Relaxed surfaces of Hf7N8 (P-1)

Miller indices refer to the conventional cell with roughly a = 5.5 Å, b = 5.5 Å, c = 6.4 Å, alpha = 90.0°, beta = 73.1°, gamma = 80.3°. A slab's termination, or an adsorbate's site, needn't be the most stable one. Unless it was free, the lattice is the bulk crystal's, which may come from another functional.

A (212) slab (35 Hf and 40 N atoms), relaxed in r2SCAN+rVV10:
75
Lattice="7.0933 0 0 -1.3803 11.3613 0 0 0 24.1809" pbc="T T F"
N 4.299 8.531 7.399
N 1.632 2.884 7.603
Hf 3.723 3.466 7.583
N 5.705 4.419 7.639
N 2.915 5.671 7.586
N 0.075 7.068 7.596
N 1.449 9.924 7.561
Hf 2.047 0.73 7.691
N 4.129 1.349 7.653
Hf 0.747 4.874 7.674
Hf 2.226 7.833 7.722
Hf -0.679 9.167 7.747
Hf 3.651 10.669 7.708
N -1.349 11.194 7.688
Hf 4.988 6.445 7.766
N 3.624 3.543 9.648
N 2.161 0.675 9.81
N 0.772 4.947 9.761
N 5.041 6.304 9.849
N 2.133 7.762 9.8
N -0.562 9.23 9.828
Hf 1.573 9.925 9.829
N 3.6 10.71 9.802
Hf 7.066 0.002 9.873
Hf 4.317 1.478 9.912
Hf 1.445 2.806 9.87
Hf 5.753 4.148 9.89
Hf 2.935 5.656 9.887
Hf 0.009 7.078 9.898
N 6.426 2.083 9.956
Hf 0.873 4.924 11.993
N 1.487 9.94 12.044
Hf 2.218 0.688 12.11
N 4.301 1.33 12.079
N 1.402 2.785 12.105
N 5.809 4.271 12.076
N 2.91 5.726 12.102
Hf 4.993 6.368 12.071
N 0.071 7.075 12.09
Hf 2.207 7.881 12.09
N 4.344 8.477 12.137
Hf -0.631 9.209 12.09
Hf 3.623 10.536 12.09
N -1.334 11.342 12.091
Hf 6.337 2.132 12.188
N 0.785 4.973 14.225
N 2.17 0.752 14.332
Hf 4.275 1.4 14.294
Hf 1.457 2.908 14.291
Hf 5.766 4.251 14.311
Hf 2.893 5.578 14.269
Hf 0.145 7.054 14.308
Hf -1.272 11.339 14.283
N 6.438 2.109 14.42
N 5.05 6.381 14.371
N 2.231 7.707 14.379
Hf 4.258 8.492 14.352
N -0.701 9.187 14.353
N 3.697 10.656 14.38
N 3.587 3.513 14.533
Hf 2.223 0.611 16.415
Hf -0.584 9.25 16.433
Hf 6.463 2.183 16.507
N 1.505 2.637 16.542
N 3.081 5.707 16.528
Hf 5.163 6.326 16.49
N 0.086 7.224 16.493
Hf 2.18 7.749 16.473
Hf 3.605 10.585 16.459
N 4.296 1.385 16.595
Hf 3.487 3.59 16.598
N 5.579 4.173 16.578
N 4.381 8.493 16.62
N -1.338 11.349 16.585
N 1.532 9.887 16.782

A (11-2) slab (35 Hf and 40 N atoms), relaxed in r2SCAN+rVV10:
75
Lattice="7.0875 0 0 -1.4022 11.3801 0 0 0 24.1785" pbc="T T F"
N -0.662 9.244 7.421
N 2.13 0.711 7.588
Hf 4.286 1.385 7.625
N 6.381 2.09 7.592
N 3.57 3.386 7.62
N 0.529 4.899 7.603
N 5.123 6.465 7.626
N 3.586 10.642 7.595
Hf 1.444 2.902 7.678
Hf 5.541 4.369 7.677
Hf 0.1 7.121 7.695
N 2.131 7.975 7.68
Hf 4.293 8.474 7.719
Hf 1.406 9.963 7.768
Hf -1.364 11.303 7.751
N 4.283 1.396 9.694
N 0.014 0.078 9.822
N 1.425 2.812 9.802
N 5.676 4.278 9.8
Hf 0.825 4.945 9.793
Hf 4.969 6.411 9.848
N 0.047 7.03 9.774
N 4.221 8.509 9.781
N 1.522 9.985 9.839
Hf 2.153 0.714 9.93
Hf 6.352 2.16 9.932
Hf 3.529 3.569 9.909
N 2.858 5.692 9.949
Hf 2.104 7.752 9.87
Hf 3.649 10.654 9.917
N 0.716 4.969 12.003
Hf 4.352 8.483 11.983
N 2.082 0.662 12.104
N 6.465 2.164 12.075
Hf 1.52 2.858 12.077
N 3.574 3.631 12.097
Hf 5.696 4.247 12.127
N 4.986 6.357 12.108
Hf 0.029 7.103 12.089
N 2.159 7.85 12.071
Hf 1.449 9.959 12.052
N 3.571 10.575 12.082
Hf 5.624 11.348 12.101
Hf 2.793 5.724 12.195
N -0.658 9.237 12.175
Hf 2.195 0.666 14.246
Hf 6.394 2.113 14.248
N 4.287 8.514 14.23
Hf 3.496 3.553 14.262
N 5.622 4.221 14.339
Hf 5.041 6.454 14.309
Hf 2.176 7.796 14.33
Hf 3.616 10.638 14.269
N 0.035 0.014 14.377
N 1.445 2.749 14.356
N 2.923 5.697 14.397
N 0.01 7.177 14.404
Hf -0.768 9.262 14.385
N 1.468 9.929 14.378
N 4.263 1.431 14.485
Hf 1.421 2.903 16.428
Hf 5.739 4.243 16.411
Hf 2.851 5.732 16.459
N 5.013 6.231 16.498
Hf -0.043 7.086 16.483
Hf 1.604 9.837 16.502
Hf -1.387 11.304 16.501
N 2.166 0.736 16.586
Hf 4.261 1.442 16.553
N 6.416 2.116 16.591
N 3.559 3.565 16.583
N 2.021 7.741 16.553
N -0.472 9.307 16.575
N 3.574 10.82 16.558
N 0.719 4.963 16.758

A (1-20) slab (35 Hf and 40 N atoms), relaxed in r2SCAN+rVV10:
75
Lattice="6.3647 0 0 3.1718 12.6874 0 0 0 24.1443" pbc="T T F"
N 7.928 7.916 7.406
N 1.485 1.727 7.616
N 4.872 1.724 7.624
Hf 3.175 3.067 7.572
N 1.604 4.782 7.565
N 4.748 4.785 7.568
N 4.783 7.929 7.579
N 4.639 11.003 7.642
N 8.052 10.993 7.6
Hf 3.166 12.658 7.642
Hf 6.359 3.247 7.707
Hf 3.164 6.347 7.718
Hf 6.397 6.433 7.744
Hf 3.137 9.43 7.749
Hf 6.367 9.571 7.695
N 3.17 3.164 9.635
N 6.348 0.027 9.759
N 6.376 3.18 9.811
N 3.231 6.303 9.782
N 6.311 6.306 9.81
N 3.221 9.578 9.827
N 6.3 9.6 9.789
Hf 7.895 11.139 9.772
Hf 4.789 11.209 9.818
N 3.184 0.023 9.934
Hf 1.626 1.589 9.868
Hf 4.72 1.552 9.873
Hf 4.746 4.685 9.942
Hf 1.607 4.801 9.904
Hf 4.784 7.95 9.868
Hf 3.155 6.345 11.967
Hf 6.393 6.471 12.046
N 4.787 11.099 12.04
N 7.939 11.101 12.018
N 1.546 1.546 12.063
N 4.823 1.553 12.055
Hf 6.363 3.193 12.072
N 1.538 4.832 12.09
N 4.814 4.839 12.081
N 4.745 7.974 12.105
N 7.958 7.972 12.126
Hf 3.123 9.509 12.089
Hf 6.409 9.564 12.056
Hf 9.503 12.601 12.099
Hf 3.205 0.041 12.177
Hf 4.754 1.584 14.24
Hf 1.614 1.7 14.202
N 3.177 6.363 14.21
N 0.05 0.08 14.334
N 6.349 3.205 14.333
Hf 1.64 4.833 14.271
Hf 4.734 4.796 14.276
Hf 4.743 7.864 14.327
N 6.311 9.494 14.317
Hf 4.748 11.123 14.276
N 3.129 0.083 14.363
N 6.377 6.358 14.385
Hf 8.001 7.933 14.372
N 3.233 9.473 14.355
N 3.191 3.221 14.51
Hf 3.197 0.038 16.426
Hf 6.366 3.138 16.437
Hf 3.166 9.501 16.45
Hf 6.395 9.643 16.396
Hf 9.5 12.64 16.4
N 1.488 4.661 16.52
N 4.875 4.658 16.528
Hf 6.366 6.414 16.502
N 4.893 8.07 16.503
N 7.845 8.08 16.545
N 1.613 1.6 16.576
N 4.756 1.604 16.58
Hf 3.186 3.318 16.573
N 4.749 11.144 16.565
N 7.969 11.156 16.738

A (11-1) slab (28 Hf and 32 N atoms), relaxed in r2SCAN+rVV10:
60
Lattice="7.0875 0 0 2.1273 8.1442 0 0 0 27.1161" pbc="T T F"
N 5.159 6.414 7.598
Hf 7.043 7.137 7.837
N 2.098 7.656 7.963
N 4.299 0.877 8.128
Hf 2.053 0.033 8.17
N 1.447 2.097 8.635
Hf 6.389 1.46 8.664
Hf 3.568 2.704 9.014
N 5.691 3.467 9.072
Hf 7.86 4.054 9.275
Hf 4.991 5.479 9.44
N 2.847 4.785 9.468
N 7.127 6.132 9.692
Hf 2.093 6.809 9.979
N 4.166 7.561 10.151
N 6.47 0.834 10.631
Hf 1.514 1.472 10.9
N 3.582 2.24 11.037
Hf 5.706 2.845 11.317
N 7.83 3.573 11.278
Hf 2.841 4.242 11.709
N 5.002 4.893 11.752
Hf 7.098 5.605 12.037
N 2.159 6.296 12.175
Hf 4.354 6.935 12.272
Hf 6.413 0.2 12.727
N 6.409 7.617 12.671
N 1.448 0.761 12.973
Hf 3.497 1.524 13.124
N 5.638 2.196 13.362
N 2.938 3.634 13.754
Hf 5.078 4.305 13.992
N 7.127 5.069 14.144
Hf 2.163 5.629 14.389
N 4.294 6.357 14.445
Hf 6.348 7.039 14.844
N 8.543 7.678 14.941
Hf 1.477 0.224 15.079
N 3.573 0.936 15.364
Hf 5.734 1.587 15.407
N 0.745 2.256 15.838
Hf 2.869 2.985 15.799
N 4.993 3.589 16.079
Hf 7.062 4.358 16.216
N 2.105 4.996 16.485
N 6.537 6.412 16.965
Hf 8.61 7.165 17.137
N 3.575 7.842 17.424
N 5.729 1.045 17.648
Hf 3.585 0.351 17.676
Hf 0.715 1.775 17.841
N 2.884 2.363 18.044
Hf 5.007 3.125 18.102
N 7.128 3.733 18.481
Hf 2.186 4.369 18.452
Hf 6.523 5.797 18.946
N 4.276 4.953 18.988
N 8.604 6.318 19.153
Hf 3.66 6.837 19.279
N 5.544 7.559 19.519

A (1-10) slab (42 Hf and 48 N atoms), relaxed in r2SCAN+rVV10:
90
Lattice="8.404 0 0 2.4198 12.4973 0 0 0 25.3472" pbc="T T F"
Hf 8.085 0.044 7.593
N 7.04 1.746 8.001
N 8.907 11.384 8.013
N 7.532 5.009 8.072
N 8.154 8.171 8.115
Hf 6.039 3.663 8.482
Hf 6.649 6.846 8.455
Hf 7.231 9.952 8.497
Hf 5.278 0.633 8.629
N 4.122 2.455 8.646
N 5.321 8.707 8.616
N 6.022 11.782 8.835
N 4.797 5.544 8.863
Hf 2.429 1.175 9.298
Hf 4.298 10.489 9.255
Hf 3.121 4.206 9.379
Hf 3.732 7.416 9.369
N 2.987 12.397 9.586
N 1.286 3.017 9.697
N 1.921 6.132 9.67
N 2.48 9.203 9.692
Hf 8.541 4.841 9.867
Hf 9.095 7.965 9.907
Hf 7.842 1.774 10.034
Hf 9.714 11.061 10.075
N 6.045 0.398 10.544
N 6.716 3.641 10.478
N 7.298 6.62 10.459
N 7.906 9.87 10.479
Hf 5.471 5.42 11.007
Hf 6.596 11.682 11.019
N 2.927 0.994 11.347
N 3.602 4.23 11.381
N 4.194 7.243 11.368
N 4.759 10.468 11.352
Hf 3.527 12.31 11.808
Hf 1.85 2.857 11.91
Hf 3.053 9.112 11.878
Hf 2.368 6.05 11.951
N 9.59 7.878 12.121
N 8.394 1.64 12.188
N 9.005 4.742 12.183
N 10.194 10.963 12.235
Hf 7.262 3.423 12.64
Hf 6.59 0.384 12.708
Hf 7.852 6.647 12.679
Hf 8.42 9.657 12.668
N 6.078 5.342 13.112
N 5.458 2.167 13.159
N 6.682 8.427 13.226
N 7.266 11.563 13.164
Hf 3.598 0.95 13.437
Hf 5.5 10.254 13.396
Hf 4.341 3.995 13.539
Hf 4.814 7.193 13.469
N 2.521 2.813 14
N 3.109 5.837 13.995
N 3.674 9.062 13.979
N 4.266 12.075 13.966
Hf 1.272 4.622 14.329
Hf 2.396 10.885 14.34
N 7.807 3.41 14.803
N 7.136 0.166 14.869
N 8.365 6.435 14.869
N 8.974 9.685 14.889
Hf 6.01 2.033 15.313
Hf 6.558 5.243 15.272
Hf 7.177 8.34 15.44
Hf 7.731 11.464 15.48
N 4.162 0.79 15.651
N 5.387 7.102 15.655
N 5.947 10.173 15.677
N 4.881 3.908 15.761
Hf 3.019 2.632 16.049
Hf 4.136 8.889 15.978
Hf 4.746 12.099 15.968
Hf 3.57 5.815 16.092
N 1.846 4.523 16.512
N 3.071 10.761 16.484
N 1.326 1.352 16.702
Hf 8.574 3.174 16.718
N 2.546 7.597 16.732
Hf 7.813 0.144 16.865
Hf 9.041 6.352 16.85
Hf 9.623 9.459 16.892
N 8.118 8.133 17.232
N 6.812 2.061 17.346
N 7.365 4.921 17.334
N 8.74 11.296 17.275
Hf 5.767 3.763 17.754

A (101) slab (21 Hf and 24 N atoms), relaxed in r2SCAN+rVV10:
45
Lattice="5.506 0 0 -0.9235 7.0329 0 0 0 28.4339" pbc="T T F"
N 5.268 1.603 7.603
Hf 4.347 3.411 7.846
N 3.531 5.439 8.163
Hf 3.753 0.388 8.42
N 2.739 2.554 8.682
Hf 1.854 4.558 9.2
N 0.98 6.589 9.263
Hf 0.925 1.565 9.351
N -0.103 3.601 9.621
Hf 4.708 5.642 10.115
N 4.591 0.616 10.344
Hf 3.644 2.675 10.799
N 2.828 4.705 11.018
Hf 1.837 6.666 11.363
N 1.888 1.638 11.545
N -0.037 5.861 12.177
Hf -0.002 0.881 12.372
N 4.552 2.792 12.805
Hf 3.695 4.787 13.034
N 2.787 6.877 13.352
Hf 2.697 1.855 13.702
N 1.917 3.898 14.018
Hf 0.931 5.917 14.217
N 0.869 0.902 14.416
Hf 0.088 2.945 14.732
N 4.581 4.956 15.081
Hf 4.597 0.014 15.4
N 3.739 2.009 15.629
Hf 2.787 3.919 16.062
N 1.899 5.972 16.257
N 0.897 3.162 16.889
Hf 0.025 5.168 17.071
N 5.463 0.095 17.416
Hf 4.648 2.125 17.635
N 3.701 4.184 18.09
Hf 2.66 6.191 18.319
N 2.889 1.199 18.813
Hf 1.86 3.235 19.083
Hf 0.931 0.242 19.234
N 0.882 5.244 19.17
N 0.046 2.247 19.752
Hf 4.538 4.412 20.013
N 3.837 6.394 20.271
Hf 3.944 1.39 20.588
N 3.023 3.198 20.831

A (1-10) slab (21 Hf and 24 N atoms), relaxed in r2SCAN+rVV10 with the first 18 atoms held:
45
Lattice="6.3647 0 0 -1.5976 8.2507 0 0 0 24.9187" pbc="T T F"
N 1.525 5.894 10.521
N 4.835 5.888 10.496
Hf -0.002 4.292 10.949
N 1.525 2.695 11.402
N 4.835 2.689 11.378
Hf -0.023 1.159 11.886
Hf 3.204 1.275 11.883
N 3.168 7.93 12.162
N 0.013 7.953 12.237
Hf 4.728 6.413 12.684
Hf 1.63 6.462 12.663
N -0.019 4.922 13.11
N 3.19 4.946 13.185
Hf 4.751 3.349 13.464
Hf 1.614 3.466 13.462
N 0.066 1.929 13.945
N 3.121 1.936 13.97
Hf 1.593 0.333 14.398
Hf 4.774 7.974 7.584
N -0.125 6.647 7.994
N 3.291 6.629 7.962
Hf 1.601 5.255 8.498
Hf 4.736 5.115 8.573
N 3.154 3.644 8.662
N 0.017 3.713 8.8
Hf 4.731 2.208 9.304
Hf 1.621 2.28 9.283
N -0.024 0.607 9.58
N 3.194 0.686 9.703
Hf 3.13 7.365 10.031
Hf 0.029 7.473 10.067
N 1.512 6.989 14.89
N 4.841 6.976 14.881
Hf 3.183 5.502 15.427
Hf -0.001 5.455 15.501
N 1.599 3.935 15.68
N 4.77 3.944 15.654
Hf -0.048 2.397 15.985
Hf 3.208 2.421 15.989
N 1.581 1.023 16.512
N 4.772 1.113 16.743
Hf 1.615 7.696 16.891
Hf 4.749 7.69 16.882
N 3.176 6.443 17.221
N -0.003 6.465 17.272

A (010) slab (28 Hf and 32 N atoms), relaxed in r2SCAN+rVV10:
60
Lattice="5.4876 0 0 1.7868 12.1796 0 0 0 25.8396" pbc="T T F"
Hf 0.224 0.057 7.688
N 1.026 1.826 8.295
N 5.652 5.015 8.347
N 4.719 8.102 8.337
N 3.603 11.207 8.318
Hf 5.375 9.963 8.73
Hf 1.74 3.833 8.805
Hf 6.28 6.887 8.846
Hf 2.828 0.852 8.977
N 2.675 5.791 9.538
N 3.63 2.775 9.579
N 1.768 8.851 9.582
N 6.457 11.905 9.555
Hf 4.493 4.657 10.074
Hf 3.574 7.768 10.057
Hf 5.487 1.69 10.326
Hf 2.706 10.744 10.277
N 0.962 3.605 10.725
N 4.596 9.701 10.736
N 5.433 6.66 10.799
N 1.857 0.565 10.922
Hf 1.708 5.478 11.594
Hf 6.366 8.609 11.621
Hf 5.417 11.588 11.573
Hf 2.75 2.503 11.655
N 2.661 7.388 12.15
N 3.569 4.492 12.151
N 1.757 10.537 12.243
N 4.582 1.339 12.269
Hf 4.506 6.382 12.867
Hf 0.989 0.268 12.972
N 0.913 5.311 13.57
N 5.525 8.293 13.596
N 1.926 2.158 13.688
N 4.621 11.442 13.69
Hf 3.787 1.172 14.246
Hf 2.746 4.147 14.184
Hf 6.403 10.221 14.218
Hf 1.865 7.242 14.267
N 3.638 6.085 14.917
N 1.85 12.17 15.04
N 4.533 3.045 15.114
N 2.686 9.128 15.104
Hf 5.496 4.96 15.514
Hf 4.576 8.086 15.562
Hf 1.003 1.992 15.766
Hf 3.708 11.061 15.782
N 2.82 0.859 16.302
N 1.865 3.874 16.26
N 6.313 6.924 16.284
N 5.514 9.979 16.258
Hf 2.667 5.798 16.863
Hf 3.755 2.817 17.034
Hf 6.489 11.943 16.994
Hf 1.907 8.867 17.11
N 5.331 1.635 17.493
N 4.469 4.824 17.544
N 3.679 7.622 17.522
N 2.564 10.727 17.502
Hf 5.272 6.593 18.152

A (111) slab (21 Hf and 24 N atoms), relaxed in r2SCAN+rVV10:
45
Lattice="7.0875 0 0 2.0988 6.7757 0 0 0 25.8126" pbc="T T F"
N 8.645 6.753 7.591
Hf 1.581 4.733 7.848
N 1.522 2.53 8.051
Hf 1.393 0.419 8.299
N 3.541 4.792 8.441
N 3.514 0.369 8.748
Hf 3.51 2.561 8.865
Hf 5.549 5.001 9.251
Hf 5.577 0.463 9.39
N 5.609 2.694 9.427
N 7.783 5.016 9.809
Hf 7.705 2.749 10.065
N 0.62 0.558 10.253
Hf 2.84 5.175 10.563
N 2.824 2.93 10.782
N 4.955 5.069 11.263
Hf 4.914 2.821 11.565
N 5.057 0.67 11.745
Hf 7.103 5.301 11.938
N 7.077 3.009 12.178
Hf 7.163 0.742 12.45
N 2.116 5.305 12.633
Hf 2.127 3.071 12.906
N 2.138 0.836 13.18
Hf 4.179 5.399 13.363
N 4.265 3.133 13.635
Hf 4.239 0.84 13.874
N 6.285 5.472 14.067
Hf 6.428 3.32 14.248
N 6.387 1.072 14.549
N 1.43 3.212 15.03
Hf 1.414 0.967 15.249
N 3.635 5.583 15.559
Hf 3.637 3.392 15.747
N 3.559 1.126 16.004
N 5.733 3.447 16.385
Hf 5.765 5.678 16.423
Hf 5.793 1.141 16.562
Hf 7.832 3.58 16.947
N 7.828 5.773 17.065
N 0.714 1.35 17.371
Hf 2.862 5.722 17.513
N 2.732 3.611 17.762
Hf 2.673 1.408 17.964
N 4.796 6.165 18.222
